Relaxed structures: amorphous SiO2/HfO2 with an oxide layer of 50% C and 50% Cs

Each slab has the added oxide between SiO2 below and HfO2 above. Learned potentials melted, quenched and relaxed it. DFT then relaxed only its middle, for up to 12 steps.

A slab (C4Cs4Hf24O106Si24), relaxed in r2SCAN:
162
Lattice="10.5 0 0 0 10.5 0 0 0 31" pbc="T T F"
O 1.498 8.148 5.492
O 4.139 8.991 5.622
O 9.318 9.075 5.594
O 3.448 6.298 5.912
O 6.758 9.815 5.861
Si 2.994 7.885 6.095
Si 0.307 8.926 6.283
O 0.81 10.486 6.386
Si 5.265 9.789 6.548
Si 8.231 9.89 6.52
O 5.073 0.924 6.722
O 8.931 0.849 6.912
O 4.364 3.748 6.953
O 0.397 2.699 7.164
Si 3.603 5.219 7.173
Si 0.012 1.104 7.275
Si 4.455 2.186 7.559
O 2.082 4.79 7.603
O 2.825 8.132 7.703
O 10.45 8.149 7.701
O 2.952 1.601 7.758
O 5.263 8.869 7.925
O 8.076 9.159 7.953
Si 1.056 3.74 8.273
O 4.382 6.175 8.28
O 8.307 6.559 8.372
Si 9.045 8.014 8.531
Si 4.171 7.804 8.561
O 0.596 0.721 8.773
O 5.297 2.321 8.958
Si 2.056 1.378 9.091
O 6.665 4.502 9.073
O 10.365 4.466 9.079
O 8.308 2.723 9.243
O 1.798 2.932 9.479
Si 6.71 2.913 9.571
Si 7.521 5.845 9.646
Si 9.307 3.754 10.083
O 9.479 8.164 10.073
O 4.023 7.745 10.17
O 2.76 0.64 10.3
O 1.536 7.507 10.385
O 6.918 7.107 10.587
O 8.497 5.051 10.668
O 6.951 9.871 10.704
O 2.846 5.218 10.854
O 6.661 2.117 11.041
Si 2.887 6.852 10.953
Si 0.26 8.22 11.082
O 9.907 2.937 11.285
O 0.496 9.792 11.429
Si 7.201 8.45 11.516
Si 6.33 0.616 11.573
O 4.755 0.463 11.788
Si 3.287 1.074 11.772
O 3.425 2.705 11.883
Si 2.712 4.146 12.104
O 0.121 7.357 12.449
O 8.483 8.551 12.467
O 3.182 7.121 12.555
O 1.28 3.898 12.738
O 6.033 8.59 12.742
Si 0.735 0.034 12.872
O 2.368 0.349 12.893
Si 10.323 3.067 12.872
O 6.812 0.226 13.133
O 0.108 1.471 13.157
O 3.593 4.98 13.276
C 3.574 6.303 13.543
Si 9.671 8.11 13.577
C 6.271 9.579 13.632
O 9.397 3.745 13.903
O 0.082 9.488 13.94
Cs 6.999 5.235 14.511
O 3.905 6.736 14.611
O 9.139 7.37 14.823
O 6.025 9.464 14.81
Cs 1.398 4.774 16.099
Cs 8.425 9.927 16.682
Cs 3.729 9.726 16.789
O 4.546 4.639 16.945
O 8.775 5.033 16.916
O 3.435 2.711 17.232
C 9.071 6.102 17.238
C 4.527 3.298 17.308
O 9.473 7.161 17.544
O 5.649 2.783 17.59
O 3.015 6.827 17.635
O 5.793 7.012 17.606
Si 4.467 6.107 17.744
O 0.839 0.839 19.417
O 4.299 0.787 19.392
O 7.914 0.856 19.353
O 4.494 5.869 19.371
O 0.764 6.073 19.441
O 0.841 3.313 19.49
O 7.941 6.097 19.49
O 0.854 8.564 19.483
O 7.895 8.593 19.488
O 7.902 3.315 19.553
O 4.336 8.464 19.566
Hf 6.106 2.094 19.737
O 4.313 3.258 19.72
Hf 2.507 7.283 19.706
Hf 6.211 7.297 19.738
Hf 2.607 2.024 19.854
Hf 9.616 2.036 19.907
Hf 9.624 7.272 19.942
Hf 0.867 4.689 20.992
Hf 7.859 4.705 21.021
Hf 4.355 9.922 20.971
Hf 0.877 9.951 20.993
Hf 7.833 9.985 20.977
Hf 4.386 4.685 21.082
O 2.64 5.836 21.129
O 6.108 0.615 21.154
O 6.117 5.868 21.23
O 2.601 0.6 21.271
O 9.601 0.596 21.292
O 9.623 5.833 21.355
O 2.565 8.57 21.429
O 6.144 8.596 21.427
O 2.542 3.308 21.489
O 6.145 3.318 21.451
O 9.632 3.312 21.484
O 9.625 8.584 21.477
O 0.866 4.473 23.142
O 4.365 4.469 23.145
O 7.847 4.472 23.147
O 0.864 9.724 23.148
O 4.349 9.716 23.142
O 7.869 9.719 23.147
O 4.358 1.94 23.329
O 7.854 1.946 23.335
O 0.859 1.95 23.345
O 0.864 7.196 23.334
O 4.362 7.192 23.337
O 7.865 7.196 23.344
Hf 2.612 3.063 23.626
Hf 6.104 3.066 23.63
Hf 9.606 3.061 23.628
Hf 2.613 8.314 23.628
Hf 6.112 8.307 23.626
Hf 9.616 8.315 23.634
Hf 0.86 0.477 24.731
Hf 4.356 0.476 24.723
Hf 7.857 0.479 24.725
Hf 0.864 5.729 24.725
Hf 4.361 5.726 24.729
Hf 7.86 5.725 24.731
O 2.613 4.436 25.097
O 6.106 4.434 25.108
O 9.609 4.436 25.094
O 2.608 9.685 25.103
O 6.106 9.685 25.09
O 9.614 9.687 25.105
O 2.613 1.628 25.154
O 6.104 1.626 25.154
O 9.602 1.627 25.153
O 2.611 6.878 25.155
O 6.111 6.876 25.157
O 9.616 6.876 25.157

A slab (C4Cs4Hf24O106Si24), relaxed in r2SCAN:
162
Lattice="10.5 0 0 0 10.5 0 0 0 31" pbc="T T F"
O 9.98 6.447 5.43
O 8.835 9.25 5.45
O 1.002 4.284 5.776
O 8.344 1.584 5.857
Si 9.176 7.733 6.068
O 4.013 0.08 6.231
O 3.7 4.014 6.193
O 8.813 4.104 6.171
O 5.351 8.254 6.224
O 2.123 1.965 6.296
Si 10.143 5.045 6.27
O 7.734 7.048 6.26
Si 8.335 0.041 6.379
O 6.27 3.27 6.442
Si 2.203 3.553 6.601
Si 7.845 2.907 6.692
O 1.362 9.98 6.655
O 6.756 10.362 6.719
O 5.545 5.747 6.811
Si 5.262 9.753 6.847
Si 2.582 0.539 6.884
Si 6.294 7.138 6.941
Si 5.084 4.227 7.01
O 10.095 8.07 7.365
O 9.394 0.018 7.634
Si 0.196 9.522 7.72
O 10.331 5.324 7.872
O 1.98 3.914 8.19
O 7.871 2.614 8.307
O 4.989 9.603 8.434
O 2.798 0.661 8.483
O 6.611 7.559 8.489
O 4.756 4.007 8.579
Si 0.583 4.335 8.919
O 10.26 2.956 9.092
O 0.914 9.46 9.169
Si 6.035 8.763 9.449
Si 8.839 2.461 9.609
Si 2.077 10.415 9.72
Si 4.078 3.785 10.053
O 7.301 9.566 10.085
O 8.979 0.968 10.189
O 0.784 5.194 10.218
O 2.578 3.249 10.425
O 3.028 9.401 10.47
O 1.46 1.012 10.686
O 5 2.673 10.809
O 3.923 5.275 10.805
O 5.24 8.306 10.806
O 8.619 3.456 10.883
Si 8.281 10.351 11.125
O 0.454 7.435 11.393
Si 1.891 2.287 11.54
O 7.003 5.849 11.46
Si 0.731 5.872 11.649
Si 4.143 9.224 11.598
O 4.79 0.184 11.944
O 9.341 9.342 11.865
C 3.533 5.393 12.1
Si 4.699 1.798 12.163
O 0.507 2.817 12.198
Si 9.533 3.563 12.238
O 7.563 0.631 12.326
O 2.223 5.627 12.339
C 6.914 6.531 12.392
Si 0.242 8.711 12.384
O 10.027 5.124 12.481
O 3.126 2.072 12.609
O 1.342 9.911 12.639
O 3.504 8.517 12.912
O 4.313 5.315 13.008
O 5.811 2.273 13.231
O 6.849 7.228 13.324
O 8.563 2.901 13.359
Si 7.364 1.722 13.533
O 0.772 8.002 13.815
Si 2.171 9.032 13.822
O 7.387 1.172 14.993
O 2.61 9.46 15.246
Cs 5.76 9.001 15.591
O 8.591 5.317 15.936
Cs 9.759 2.423 16.418
Cs 5.384 2.766 16.514
Cs 0.555 7.329 16.634
C 7.966 5.426 16.979
O 7.526 6.526 17.513
O 7.661 4.37 17.721
O 8.029 10.458 17.676
O 10.226 9.967 17.863
C 8.985 9.777 18.149
O 8.661 8.956 19.109
O 9.877 3.714 19.31
O 5.455 4.231 19.384
Hf 7.191 5.51 19.449
O 2.264 1.433 19.484
O 5.637 1.452 19.5
O 2.234 4.175 19.513
O 2.138 6.654 19.548
O 5.507 6.719 19.53
O 2.288 9.443 19.459
O 5.59 9.46 19.485
Hf 0.623 0.214 19.745
O 9.192 1.071 19.748
O 9.212 6.348 19.654
Hf 7.277 0.158 19.87
Hf 3.931 0.115 19.962
Hf 0.477 5.236 19.994
Hf 3.863 5.388 19.981
O 7.538 3.923 20.798
Hf 9.26 2.748 20.939
Hf 5.727 2.875 20.973
Hf 9.106 7.86 21.016
Hf 2.128 8.052 21.003
Hf 5.661 8.065 21.044
O 0.27 9.153 20.95
Hf 2.216 2.801 21.056
O 7.448 9.209 21.267
O 0.553 1.407 21.442
O 3.949 3.965 21.4
O 7.338 6.673 21.408
O 3.9 9.204 21.378
O 3.925 1.432 21.494
O 7.335 1.468 21.475
O 0.488 3.972 21.527
O 0.423 6.712 21.53
O 3.881 6.705 21.523
O 9.165 2.587 23.15
O 2.163 2.585 23.153
O 5.668 2.59 23.155
O 2.178 7.839 23.16
O 5.674 7.841 23.165
O 9.169 7.836 23.162
O 9.17 0.062 23.344
O 2.169 5.316 23.348
O 9.17 5.315 23.348
O 2.169 0.063 23.35
O 5.67 0.067 23.357
O 5.669 5.317 23.355
Hf 0.418 1.181 23.634
Hf 3.918 1.181 23.641
Hf 7.421 1.182 23.638
Hf 0.42 6.432 23.643
Hf 3.921 6.433 23.647
Hf 7.421 6.435 23.648
Hf 2.166 3.846 24.734
Hf 5.668 3.846 24.739
Hf 9.167 3.845 24.733
Hf 2.171 9.097 24.742
Hf 5.671 9.099 24.746
Hf 9.172 9.099 24.74
O 0.416 2.556 25.103
O 3.917 2.556 25.108
O 7.418 2.557 25.107
O 0.423 7.807 25.112
O 3.921 7.809 25.117
O 7.421 7.808 25.12
O 0.418 4.995 25.164
O 3.915 4.995 25.17
O 7.42 4.996 25.168
O 0.418 10.249 25.166
O 3.918 10.249 25.171
O 7.425 10.25 25.168

A slab (C4Cs4Hf24O106Si24), relaxed in r2SCAN:
162
Lattice="10.5 0 0 0 10.5 0 0 0 30" pbc="T T F"
O 6.786 10.088 5.031
O 9.535 0.22 5.236
O 4.285 0.281 5.224
O 1.712 0.873 5.159
O 4.627 8.132 5.29
O 4.343 5.45 5.538
O 7.779 2.079 5.59
O 3.583 2.873 5.583
O 2.183 6.984 5.606
Si 5.308 9.598 5.642
Si 8.001 0.454 5.769
Si 3.167 1.306 5.792
O 9.868 6.897 5.915
Si 0.483 0.132 5.971
Si 3.774 6.914 6.002
O 8.024 4.979 6.182
O 0.832 9.074 6.244
Si 4.42 4.039 6.366
Si 0.841 7.464 6.393
Si 7.532 3.424 6.514
O 5.934 3.531 6.572
Si 8.569 6.41 6.805
O 7.524 7.674 7.046
O 5.565 9.463 7.239
O 7.997 10.326 7.298
O 0.487 0.898 7.418
O 3.092 1.121 7.397
O 3.866 6.94 7.646
Si 7.041 9.083 7.8
O 8.294 2.97 7.865
O 3.903 4.361 7.88
O 1.005 6.893 7.917
O 9.058 6.115 8.315
Si 1.804 0.98 8.362
Si 3.947 5.738 8.753
Si 0.013 5.958 8.894
O 10.459 4.345 9.117
Si 9.082 3.3 9.287
O 5.529 6.143 9.256
O 7.189 8.619 9.313
O 2 2.253 9.375
O 1.764 10.184 9.419
O 7.758 4.042 10.02
Si 6.248 7.423 9.953
O 9.562 2.053 10.08
O 3.048 5.695 10.121
O 10.444 6.79 10.257
O 4.998 8.397 10.313
Si 2.375 2.287 10.944
Si 1.698 10.004 11.049
O 3.957 1.973 11.178
O 7.25 6.997 11.172
Si 7.032 3.938 11.436
Cs 8.503 0.068 11.492
O 2.099 3.757 11.644
O 0.571 8.914 11.6
O 1.545 1.031 11.66
O 5.745 4.955 11.669
Si 2.604 5.316 11.682
Si 0.237 7.3 11.725
Si 4.598 9.069 11.713
O 3.042 9.384 11.661
O 6.495 2.44 11.829
O 5.419 10.437 12.066
O 1.454 6.344 12.217
Si 5.106 1.598 12.3
O 8.176 4.665 12.415
Si 7.948 6.279 12.482
Si 5.266 6.178 12.702
O 9.376 7.075 12.656
O 4.902 7.795 12.7
O 3.752 5.54 12.844
O 6.687 6.355 13.582
O 4.749 1.875 13.796
Cs 1.918 2.402 14.651
O 9.764 9.567 14.794
C 10.298 8.559 15.049
O 2.353 9.982 15.009
O 0.303 7.543 15.284
Cs 5.383 9.479 15.485
Cs 5.895 3.751 15.641
O 4.948 6.659 16.312
C 2.451 9.964 16.262
O 2.52 0.625 16.912
O 8.224 5.318 16.91
O 2.575 8.83 16.907
O 8.512 7.563 17.137
O 3.598 5.152 17.251
C 4.29 6.245 17.253
C 8.738 6.347 17.424
O 4.266 6.91 18.447
O 9.46 6.103 18.523
O 6.597 2.911 18.64
O 1.33 2.95 18.619
O 6.588 10.019 18.64
O 3.833 2.848 18.741
O 9.071 2.866 18.781
O 1.649 6.426 18.81
O 1.307 9.939 18.821
O 9.062 10.054 18.795
O 6.892 6.465 18.949
O 3.855 9.995 18.863
Hf 2.527 1.152 18.971
Hf 2.529 4.533 19.004
Hf 2.542 8.326 18.978
Hf 7.766 8.39 19.046
Hf 7.799 4.564 19.102
Hf 7.803 1.216 19.169
Hf 5.172 2.921 20.227
Hf 10.479 2.926 20.238
Hf 0.132 6.434 20.276
Hf 5.329 6.509 20.291
Hf 5.191 9.991 20.283
Hf 10.461 9.952 20.273
O 1.08 1.226 20.491
O 1.098 4.643 20.53
O 6.316 4.637 20.508
O 1.097 8.192 20.538
O 6.36 8.297 20.539
O 6.356 1.22 20.555
O 3.822 4.792 20.569
O 9.073 8.111 20.588
O 3.808 1.217 20.727
O 9.056 4.723 20.689
O 3.829 8.123 20.675
O 9.05 1.208 20.756
O 10.207 2.948 22.373
O 4.956 2.952 22.377
O 10.206 6.446 22.374
O 4.957 6.45 22.376
O 4.956 9.949 22.376
O 10.205 9.946 22.375
O 2.428 2.948 22.573
O 7.679 2.947 22.571
O 2.428 6.449 22.571
O 7.677 6.447 22.569
O 2.428 9.949 22.572
O 7.677 9.947 22.57
Hf 3.54 1.199 22.86
Hf 8.79 1.197 22.856
Hf 3.541 4.7 22.86
Hf 8.791 4.697 22.856
Hf 3.542 8.199 22.859
Hf 8.79 8.198 22.857
Hf 0.953 2.947 23.96
Hf 6.205 2.947 23.962
Hf 0.953 6.446 23.96
Hf 6.204 6.447 23.96
Hf 0.955 9.946 23.961
Hf 6.205 9.947 23.961
O 4.907 1.2 24.334
O 10.156 1.2 24.332
O 4.907 4.704 24.336
O 10.157 4.699 24.333
O 4.907 8.2 24.335
O 10.157 8.198 24.332
O 2.099 1.197 24.384
O 7.349 1.197 24.383
O 2.098 4.697 24.382
O 7.349 4.696 24.382
O 2.099 8.198 24.384
O 7.35 8.197 24.38

A slab (C4Cs4Hf24O106Si24), relaxed in r2SCAN:
162
Lattice="10.5 0 0 0 10.5 0 0 0 30" pbc="T T F"
O 10.209 9.089 5.126
O 7.659 10.104 5.117
O 9.969 1.146 5.214
O 5.818 1.536 5.231
O 5.078 9.391 5.191
O 4.571 6.675 5.307
O 2.568 8.235 5.326
O 1.618 2.688 5.477
Si 9.177 10.267 5.647
Si 6.171 0 5.692
O 4.926 4.071 5.678
O 2.42 5.132 5.718
Si 4.148 8.184 5.781
Si 1.2 8.951 5.84
O 7.561 3.459 5.866
O 1.77 10.483 5.852
Si 0.911 1.338 5.983
Si 6.017 2.934 6.07
Si 4.015 5.354 6.095
Si 1.333 4.062 6.311
O 10.188 4.301 6.318
Si 8.727 3.839 6.955
O 0.701 8.116 7.144
O 6.209 0.022 7.322
O 9.097 10.41 7.287
O 4.386 8.223 7.403
O 0.667 1.459 7.582
O 5.759 2.565 7.641
O 4.184 5.686 7.704
O 1.819 3.884 7.833
O 8.077 5.046 7.816
O 8.884 2.545 7.928
Si 9.695 1.157 8.172
Si 5.887 1.155 8.432
Si 4.749 7.035 8.464
O 6.361 6.863 8.674
Si 0.97 7.788 8.679
O 1.437 6.238 8.901
Si 7.36 5.671 9.108
O 2.149 8.851 9.069
O 4.556 0.727 9.238
Si 1.72 4.659 9.256
O 7.052 1.294 9.575
O 9.841 0.679 9.682
O 10.303 8.119 9.741
O 6.46 4.573 9.917
O 4.105 7.433 9.934
O 3.146 4.412 10.014
O 8.438 6.251 10.139
O 0.6 4.059 10.274
Si 2.941 8.486 10.414
Si 4.341 0.659 10.843
Si 7.073 1.338 11.203
O 3.5 9.811 11.162
Si 9.969 0.659 11.284
O 3.681 2.054 11.278
Si 0.187 8.18 11.325
Si 3.477 3.662 11.415
O 1.822 7.838 11.45
Si 6.412 4.34 11.518
O 5.75 0.499 11.652
Si 8.194 6.759 11.682
O 0.427 1.855 11.755
O 6.937 2.837 11.803
O 0.01 9.721 11.826
O 8.44 0.785 11.853
Si 0.597 3.508 11.858
O 4.838 4.362 12.008
O 7.371 8.049 11.988
O 9.801 7.106 12.158
O 7.333 5.422 12.307
O 2.178 3.818 12.365
O 10.102 4.135 12.873
Cs 4.887 7.676 13.108
Cs 1.114 5.814 14.646
Cs 8.382 9.033 14.622
Cs 8.089 3.217 14.754
O 5.71 6.747 15.519
O 5.82 0.153 15.591
O 0.174 0.074 16.247
O 5.192 3.666 16.435
C 5.068 10.255 16.376
O 9.566 6.986 16.479
O 8.745 1.074 16.9
C 4.059 3.335 16.908
O 8.353 5.173 17.046
Hf 5.072 5.854 16.959
C 9.839 0.383 17.094
O 3.261 4.382 17.111
O 4.289 9.839 17.12
O 3.697 2.161 17.207
C 9.035 6.26 17.309
O 3.523 6.971 17.547
O 9.917 0.042 18.406
O 6.253 6.021 18.603
O 9.086 6.475 18.63
O 6.945 10.294 18.73
O 6.772 2.943 18.842
O 1.427 3.065 18.839
O 9.259 3.124 18.851
O 1.273 6.552 18.866
O 2.079 10.049 18.946
Hf 8.217 1.31 19.012
Hf 2.79 1.517 19.129
Hf 7.979 4.673 19.117
Hf 2.503 4.897 19.113
Hf 2.789 8.066 19.071
O 3.847 3.429 19.666
O 4.583 8.535 19.788
O 4.5 1.017 20.056
O 3.689 6.197 20.089
Hf 0.354 10.044 20.314
Hf 5.903 9.976 20.313
Hf 5.569 2.838 20.415
Hf 0.098 3.089 20.401
Hf 5.581 6.699 20.392
Hf 10.463 6.71 20.407
O 9.663 8.496 20.41
O 9.603 1.215 20.563
O 9.391 4.905 20.61
O 1.655 1.388 20.827
O 6.591 4.774 20.806
O 1.657 8.249 20.839
O 6.935 1.296 20.884
O 1.467 4.74 20.852
O 6.826 8.227 20.914
O 0.403 3.04 22.511
O 5.653 3.043 22.515
O 0.408 6.543 22.514
O 5.656 6.541 22.514
O 0.406 10.045 22.514
O 5.656 10.044 22.516
O 2.931 3.042 22.713
O 8.182 3.041 22.711
O 2.935 6.541 22.712
O 8.184 6.542 22.709
O 2.934 10.043 22.712
O 8.183 10.042 22.718
Hf 1.821 1.291 22.997
Hf 7.071 1.292 23.001
Hf 1.821 4.792 22.998
Hf 7.07 4.792 22.998
Hf 1.823 8.292 22.998
Hf 7.072 8.291 23
Hf 4.406 3.041 24.102
Hf 9.658 3.04 24.099
Hf 4.408 6.54 24.101
Hf 9.657 6.54 24.099
Hf 4.408 10.042 24.101
Hf 9.66 10.041 24.102
O 0.456 1.293 24.471
O 3.263 1.292 24.524
O 5.704 1.293 24.473
O 8.514 1.294 24.526
O 0.453 4.791 24.469
O 3.262 4.792 24.527
O 5.704 4.79 24.471
O 8.512 4.792 24.522
O 0.455 8.293 24.47
O 3.264 8.292 24.523
O 5.705 8.29 24.472
O 8.514 8.289 24.526

A slab (C4Cs4Hf24O106Si24), relaxed in r2SCAN:
162
Lattice="10.5 0 0 0 10.5 0 0 0 31" pbc="T T F"
O 7.376 3.233 5.266
O 6.539 0.26 5.674
Si 7.037 1.801 6.051
O 9.09 5.178 6.166
O 6.461 5.6 6.22
Si 7.638 4.477 6.306
O 8.537 1.467 6.578
O 10.352 9.984 6.635
O 4.227 7.091 6.679
O 6.605 8.215 6.738
O 5.668 2.308 6.79
O 0.634 2.072 6.859
O 10.481 7.232 6.894
Si 6.073 9.755 6.89
Si 5.798 6.813 7.049
O 4.453 9.65 7.027
Si 9.944 0.983 7.165
O 2.06 8.692 7.161
O 3.15 3.108 7.256
O 0.946 4.693 7.267
Si 10.15 5.696 7.291
Si 0.469 8.68 7.411
Si 3.575 8.362 7.497
Si 1.544 3.213 7.597
O 7.687 3.846 7.804
Si 4.573 2.698 7.916
O 6.627 10.364 8.306
O 5.784 6.479 8.656
O 9.738 0.863 8.766
O 5.279 3.87 8.831
O 9.519 5.755 8.784
O 4.537 1.378 8.872
O 0.088 8.867 8.993
O 3.736 7.984 9.086
O 1.504 2.949 9.184
Si 6.876 3.673 9.189
Si 5.978 0.838 9.438
O 6.959 2.123 9.696
Si 4.726 6.919 9.831
Si 10.417 10.289 9.764
O 1.435 0.335 10.015
O 7.609 4.663 10.252
Si 8.982 5.575 10.294
Si 1.708 1.893 10.369
O 3.843 5.784 10.643
O 5.764 0.064 10.825
O 5.646 7.614 10.963
O 3.155 2.045 11.063
O 8.687 6.993 11.059
O 9.472 10.275 11.064
O 10.161 4.876 11.169
O 0.56 2.283 11.429
Si 3.494 5.456 12.224
O 1.894 8.729 12.322
Si 5.872 0.145 12.436
O 1.877 5.569 12.526
Si 3.562 2.323 12.606
Si 5.655 7.605 12.578
Si 9.021 10.404 12.615
O 3.922 3.928 12.676
Si 0.283 5.128 12.653
Si 8.692 7.314 12.67
O 7.462 0.401 12.795
O 4.842 1.338 12.957
Si 0.591 2.204 13.031
O 4.427 6.582 13.034
O 5.422 9.175 13.029
O 7.118 7.119 13.135
O 9.099 8.841 13.109
O 9.811 6.287 13.306
O 10.055 0.958 13.393
C 2.283 9.02 13.372
O 2.18 1.954 13.466
O 0.191 3.72 13.514
O 7.448 3.704 14.132
O 2.681 9.331 14.413
C 6.468 3.596 14.751
O 5.471 3.498 15.344
O 0.815 7.846 16.782
Cs 1.125 0.135 16.95
Cs 3.858 8.142 17.141
Cs 8.218 8.794 17.341
O 7.525 3.011 17.444
Cs 0.081 3.672 17.375
C 0.715 6.873 17.587
O 6.306 1.161 17.993
O 1.814 6.278 17.993
O 10.037 6.441 17.959
O 9.321 0.838 18.058
C 7.13 2.07 18.06
O 7.572 2.158 19.734
O 0.817 2.102 19.806
O 4.236 7.326 19.796
O 7.619 7.367 19.803
O 4.112 2.073 19.901
O 4.215 4.877 19.919
O 7.638 4.903 19.912
O 0.77 10.105 19.902
O 4.121 10.087 19.851
Hf 9.446 0.876 19.997
O 0.627 4.84 19.969
O 0.659 7.347 20.038
O 7.607 10.13 19.954
Hf 5.883 0.913 20.247
Hf 2.388 6.16 20.188
Hf 9.43 6.188 20.214
Hf 2.43 0.94 20.393
Hf 5.923 6.152 20.353
Hf 0.659 3.478 21.422
Hf 4.155 3.506 21.415
Hf 7.686 3.508 21.373
Hf 4.17 8.729 21.398
Hf 0.65 8.774 21.444
Hf 7.677 8.759 21.421
O 9.392 2.385 21.475
O 5.934 2.372 21.649
O 2.476 7.614 21.632
O 5.919 7.6 21.71
O 9.358 7.603 21.673
O 2.415 2.362 21.793
O 2.423 4.894 21.838
O 9.431 10.117 21.826
O 5.912 4.89 21.897
O 9.396 4.9 21.868
O 2.438 10.122 21.921
O 5.863 10.147 21.862
O 7.662 3.74 23.55
O 0.665 3.735 23.556
O 4.159 3.735 23.555
O 0.659 8.986 23.553
O 4.168 8.987 23.551
O 7.658 8.988 23.553
O 4.164 1.011 23.746
O 7.662 1.016 23.737
O 0.664 6.261 23.748
O 4.162 6.263 23.744
O 7.661 6.263 23.745
O 0.661 1.011 23.753
Hf 2.413 5.146 24.04
Hf 5.911 5.147 24.035
Hf 9.412 5.149 24.036
Hf 2.411 10.398 24.036
Hf 5.914 10.396 24.035
Hf 9.409 10.398 24.036
Hf 0.662 2.484 25.14
Hf 4.164 2.48 25.137
Hf 7.662 2.482 25.132
Hf 0.662 7.732 25.136
Hf 4.163 7.732 25.135
Hf 7.661 7.733 25.137
O 2.411 3.774 25.514
O 5.91 3.773 25.506
O 9.41 3.776 25.507
O 2.412 9.025 25.505
O 5.911 9.024 25.511
O 9.407 9.025 25.508
O 2.414 1.333 25.563
O 5.916 1.331 25.56
O 9.407 1.334 25.563
O 2.414 6.584 25.563
O 5.91 6.582 25.562
O 9.412 6.584 25.562

A slab (C4Cs4Hf24O106Si24), relaxed in r2SCAN:
162
Lattice="10.5 0 0 0 10.5 0 0 0 31" pbc="T T F"
O 6.931 1.698 5.468
O 6.355 4.455 5.698
O 7.755 9.486 5.693
O 8.863 3.273 5.817
O 6.727 7.056 5.968
Si 7.271 3.165 6.112
O 9.401 7.14 6.055
Si 6.895 0.259 6.27
O 0.881 2.665 6.305
O 5.298 10.439 6.272
O 4.234 6.1 6.383
Si 8.002 7.991 6.354
Si 5.842 5.8 6.513
O 1.516 6.285 6.521
O 3.029 1.208 6.89
O 3.01 3.944 6.913
Si 10.006 3.238 6.955
Si 2.876 5.554 7.106
Si 10.464 6.344 7.062
Si 2.219 2.569 7.224
O 10.113 4.796 7.4
Si 4.367 0.51 7.476
O 7.133 3.147 7.725
O 7.339 0.576 7.829
O 8.03 8.326 7.939
O 6.109 5.636 8.1
O 9.803 2.257 8.273
O 5.075 1.674 8.378
O 4.183 9.731 8.438
O 10.271 7.116 8.485
Si 6.678 1.872 8.596
O 2.779 5.827 8.706
O 1.797 2.549 8.804
Si 8.895 7.682 9.144
O 5.452 7.686 9.43
Si 0.371 2.185 9.509
Si 6.33 6.348 9.521
O 7.923 6.544 9.775
Si 4.785 9.093 9.791
O 7.023 2.203 10.114
Si 2.329 5.245 10.134
O 9.245 8.734 10.297
O 0.556 0.829 10.37
O 10.475 3.381 10.522
O 5.972 9.987 10.464
O 5.798 5.469 10.733
O 3.433 4.358 10.848
O 3.571 8.901 10.837
O 1.252 6.055 10.957
Si 6.937 2.482 11.713
Si 4.79 4.739 11.754
Si 9.19 8.723 11.929
Si 0.719 0.551 12.002
O 8.343 3.134 12.148
Si 9.949 3.271 12.077
O 5.632 3.385 12.117
Si 6.37 10.065 12.058
O 7.611 9.004 12.343
O 2.215 0.015 12.387
O 6.883 1.044 12.43
O 9.886 7.319 12.409
Si 3.43 9.386 12.399
O 10.121 9.944 12.423
Si 0.488 6.118 12.474
O 0.261 1.98 12.677
O 10.26 4.7 12.719
O 4.93 9.921 12.803
O 4.248 5.738 12.868
O 3.143 8.146 13.338
O 1.655 6.172 13.539
O 3.232 2.933 13.933
Si 3.216 6.595 13.925
C 4.19 2.876 14.591
O 7.612 6.743 14.585
C 6.833 7.583 14.788
O 5.986 8.361 14.948
O 5.22 2.884 15.131
O 3.594 6.345 15.393
O 8.415 9.201 16.221
O 2.975 1.644 16.454
O 9.967 7.777 16.922
C 8.82 8.298 17.023
Cs 0.464 0.136 17.218
Cs 5.797 0.173 17.235
Cs 5.79 5.436 17.303
Cs 1.319 5.574 17.357
C 2.929 2.341 17.504
O 1.759 2.674 18.004
O 4.061 2.737 18.047
O 7.995 7.908 17.98
O 6.388 3.988 19.81
O 9.801 3.983 19.814
O 6.202 9.244 19.843
O 9.913 9.245 19.828
O 6.384 1.51 19.883
O 9.796 1.504 19.867
O 2.812 6.77 19.916
O 6.22 6.762 19.912
O 9.913 6.77 19.945
O 2.814 9.238 19.878
O 2.838 1.502 20.036
O 2.824 4.028 19.957
Hf 8.085 8.045 20.112
Hf 1.119 2.813 20.187
Hf 4.548 2.817 20.191
Hf 8.095 2.815 20.32
Hf 1.076 8.072 20.366
Hf 4.544 8.078 20.368
Hf 6.315 0.151 21.395
Hf 9.826 0.154 21.385
Hf 2.827 5.392 21.438
Hf 6.337 5.392 21.401
Hf 9.829 5.383 21.4
Hf 2.821 0.147 21.461
O 8.071 9.53 21.532
O 1.05 4.269 21.648
O 4.615 4.279 21.639
O 8.083 4.253 21.712
O 8.064 6.794 21.799
O 1.067 9.514 21.75
O 4.563 9.512 21.762
O 1.04 1.549 21.852
O 4.618 1.546 21.857
O 8.088 1.538 21.889
O 1.095 6.789 21.917
O 4.557 6.789 21.915
O 2.826 0.394 23.563
O 6.329 0.394 23.562
O 9.825 0.388 23.56
O 2.821 5.643 23.561
O 6.327 5.645 23.558
O 9.83 5.638 23.558
O 6.326 2.921 23.749
O 6.326 8.171 23.75
O 2.827 2.919 23.751
O 9.826 2.914 23.755
O 2.827 8.169 23.752
O 9.828 8.165 23.751
Hf 1.077 1.8 24.043
Hf 4.576 1.803 24.044
Hf 8.075 1.801 24.045
Hf 1.076 7.049 24.044
Hf 4.575 7.055 24.041
Hf 8.075 7.052 24.039
Hf 2.826 4.387 25.142
Hf 6.327 4.388 25.14
Hf 9.827 4.386 25.143
Hf 2.827 9.636 25.144
Hf 6.327 9.637 25.143
Hf 9.826 9.634 25.143
O 1.074 0.426 25.515
O 4.577 0.428 25.514
O 8.077 0.428 25.519
O 1.074 5.676 25.519
O 4.575 5.679 25.511
O 8.076 5.679 25.511
O 1.078 3.235 25.569
O 4.577 3.238 25.569
O 8.073 3.238 25.569
O 1.077 8.485 25.571
O 4.578 8.486 25.57
O 8.075 8.486 25.566
